Relaxed structures from a DFT study of the aqueous cleavage of the Si-N bond of Si(NHSiH3)3-NH2 (a cluster model of silicon nitride) by H3PO4 with H3O⁺; 3 further explicit waters, its parts already together

They can include metastable forms and fragments. Learned potentials proposed many of the starting structures.

The reactants' complex (26 H, 4 N, 8 O, 1 P and 4 Si atoms, charge +1, singlet), relaxed in B3LYP-D4 in a continuum of water:
43
pbc="F F F"
Si 0.235 4.538 -1.502
N 1.195 3.218 -0.896
Si 0.739 1.72 -0.248
N 2.084 0.641 -0.121
Si 2.918 0.006 -1.536
N -0.635 1.08 -0.99
Si -1.119 1.04 -2.656
N 0.244 1.913 1.513
O 1.78 -1.554 3.455
P 0.541 -1.768 2.454
O 0.015 -3.137 2.724
O 1.194 -1.78 0.986
O -0.389 -0.583 2.563
O -2.508 -2.67 -0.241
O -0.151 -2.761 -1.253
O -2.447 -0.373 0.881
O -2.232 -4.198 1.773
H 0.59 4.849 -2.909
H 0.446 5.762 -0.689
H -1.186 4.129 -1.423
H 2.202 3.4 -0.871
H 2.736 0.885 0.635
H 3.563 -1.278 -1.181
H 1.885 -0.203 -2.575
H 3.945 0.951 -2.036
H -1.267 0.555 -0.367
H -1.006 -0.331 -3.219
H -2.53 1.478 -2.792
H -0.232 1.948 -3.419
H 0.986 2.336 2.085
H -0.579 2.52 1.616
H 2.141 -0.651 3.456
H -1.382 -3.838 2.152
H 1.49 -0.887 0.648
H -1.598 -2.703 -0.713
H -2.559 -1.741 0.195
H 0.006 0.989 1.963
H -0.011 -2.116 -1.964
H 0.377 -2.43 -0.491
H -1.749 -0.461 1.587
H -3.245 -0.034 1.314
H -2.439 -3.341 0.546
H -2.05 -5.122 1.544

The products' complex (26 H, 4 N, 8 O, 1 P and 4 Si atoms, charge +1, singlet), relaxed in B3LYP-D4 in a continuum of water:
43
pbc="F F F"
Si 2.736 -0.261 1.757
N 1.316 0.193 0.861
Si 0.618 -0.735 -0.392
N 0.933 -2.39 -0.135
Si 1.872 -3.427 -1.161
N 1.142 -0.284 -1.95
Si 2.507 0.649 -2.464
N -1.19 0.18 2.684
O -2.626 1.247 -1.153
P -2.31 -0.297 -1.141
O -2.196 -0.809 -2.522
O -3.444 -0.978 -0.294
O -1.025 -0.468 -0.261
O -2.141 2.374 1.127
O -0.586 2.971 -2.232
O -2.637 -2.19 1.879
O 0.349 2.994 0.335
H 3.229 0.952 2.452
H 3.813 -0.794 0.884
H 2.412 -1.303 2.763
H -0.251 0.113 2.253
H 0.517 -2.833 0.686
H 3.215 -2.852 -1.422
H 2.021 -4.727 -0.462
H 1.224 -3.663 -2.477
H 0.56 -0.638 -2.714
H 3.435 -0.156 -3.299
H 2.072 1.813 -3.282
H 3.224 1.133 -1.265
H -1.716 -0.694 2.492
H -1.677 0.989 2.246
H 1.139 1.206 0.791
H -1.235 2.738 0.929
H -2.537 1.709 -0.249
H -2.055 -2.943 1.686
H -2.686 3.121 1.418
H -1.103 0.325 3.695
H -1.305 2.333 -2.055
H -0.031 2.546 -2.904
H -3.153 -1.47 0.538
H -3.346 -2.547 2.438
H 0.778 3.835 0.552
H 0.141 3.04 -0.632

An intermediate (26 H, 4 N, 8 O, 1 P and 4 Si atoms, charge +1, singlet), relaxed in B3LYP-D4 in a continuum of water:
43
pbc="F F F"
Si -3.214 -1.553 -0.031
N -2.075 -0.482 0.917
Si -1.02 0.711 -0.078
N 0.297 1.407 0.764
Si 0.597 2.83 1.703
N -1.609 0.995 -1.666
Si -1.057 0.264 -3.144
N -2.247 2.162 0.583
O 0.646 -2.923 0.178
P 1.147 -1.576 -0.461
O 1.653 -2.06 -1.853
O 2.191 -0.879 0.362
O -0.095 -0.678 -0.683
O -0.432 -2.234 2.461
O 3.694 1.043 -0.886
O 1.752 -0.802 3.08
O 3.187 -0.437 -3.102
H -2.418 -2.27 -1.038
H -4.225 -0.66 -0.624
H -3.808 -2.47 0.962
H -2.629 0.001 1.637
H 2.023 -0.814 2.131
H 0.296 4.07 0.938
H -0.24 2.872 2.932
H 2.028 2.818 2.082
H -2.28 1.746 -1.812
H -1.363 -1.183 -3.236
H -1.791 0.961 -4.233
H 0.395 0.452 -3.375
H -2.005 3.079 0.191
H -3.22 1.998 0.298
H 0.206 -2.794 1.077
H 1.142 0.833 0.689
H 4.613 1.009 -0.579
H 0.337 -1.75 2.868
H -0.781 -2.844 3.128
H -2.278 2.278 1.603
H 3.446 0.191 -2.376
H 3.21 0.38 -0.338
H -1.448 -1.104 1.482
H 2.455 -1.272 3.553
H 2.255 -1.404 -2.373
H 2.665 0.092 -3.726

An intermediate (26 H, 4 N, 8 O, 1 P and 4 Si atoms, charge +1, singlet), relaxed in B3LYP-D4 in a continuum of water:
43
pbc="F F F"
Si -0.855 3.107 -1.965
N -0.406 1.59 -1.226
Si -0.723 0.968 0.378
N 0.708 0.438 1.3
Si 0.518 -0.18 2.933
N -2.258 0.894 1.152
Si -3.431 -0.381 1.068
N -0.475 2.837 1.138
O -0.766 -3.18 -0.736
P -0.119 -1.773 -0.929
O 1.233 -1.75 -0.1
O 0.113 -1.539 -2.389
O -1.017 -0.716 -0.253
O 3.664 -2.187 -1.431
O 2.4 -0.608 -3.028
O 2.426 1.574 -1.687
O -1.171 -3.955 1.701
H 0.027 4.196 -1.479
H -0.695 2.947 -3.428
H -2.256 3.495 -1.657
H -0.487 0.842 -1.92
H 1.491 1.097 1.243
H -0.081 0.819 3.855
H 1.861 -0.554 3.436
H -0.356 -1.371 2.878
H -2.572 1.703 1.684
H -4.608 0.104 1.838
H -3.883 -0.686 -0.311
H -2.979 -1.645 1.699
H -1.209 3.515 0.902
H 0.418 3.267 0.876
H -0.925 -3.474 0.227
H 1.232 -0.903 0.49
H 1.452 -0.962 -2.842
H 3.8 -3.099 -1.734
H 2.884 -2.22 -0.835
H -0.472 2.796 2.163
H 3.002 -1.249 -2.507
H 2.455 0.289 -2.523
H 1.476 1.627 -1.411
H 2.924 1.445 -0.865
H -1.918 -3.436 2.046
H -0.417 -3.684 2.25
